Relaxed surfaces of Ir6Pt2B8I (C2/m)

Miller indices refer to the conventional cell with roughly a = 7.9 Å, b = 7.9 Å, c = 17.6 Å, beta = 96.3°. A slab's termination, or an adsorbate's site, needn't be the most stable one. Unless it was free, the lattice is the bulk crystal's, which may come from another functional.

A (001) slab (16 B, 2 I, 12 Ir and 4 Pt atoms), relaxed in r2SCAN:
34
Lattice="5.5579 0 0 0.0788 5.5574 0 0 0 29.6055" pbc="T T F"
I 2.107 2.077 7.152
B 2.107 2.077 9.324
B 4.925 4.856 9.635
Pt 0.71 0.7 10.24
Pt 3.504 3.454 10.239
Ir 3.476 0.689 10.328
Ir 0.738 3.466 10.328
B 4.886 2.077 11.213
B 2.146 4.856 11.213
B 3.476 0.696 12.471
B 0.745 3.466 12.471
Ir 2.109 2.079 13.343
Ir 4.89 2.081 13.305
Ir 2.15 4.86 13.305
Ir 4.931 4.862 13.321
B 0.698 0.688 14.183
B 3.525 3.475 14.168
B 2.112 2.082 15.437
B 4.939 4.869 15.423
Ir 0.705 0.696 16.284
Ir 3.487 0.698 16.301
Ir 0.747 3.477 16.301
Ir 3.528 3.478 16.262
B 4.892 2.091 17.135
B 2.16 4.861 17.135
B 3.491 0.701 18.393
B 0.75 3.48 18.393
Ir 4.899 2.092 19.277
Ir 2.161 4.868 19.277
Pt 2.133 2.103 19.366
Pt 4.927 4.858 19.366
B 0.712 0.702 19.971
B 3.53 3.48 20.281
I 3.53 3.48 22.453
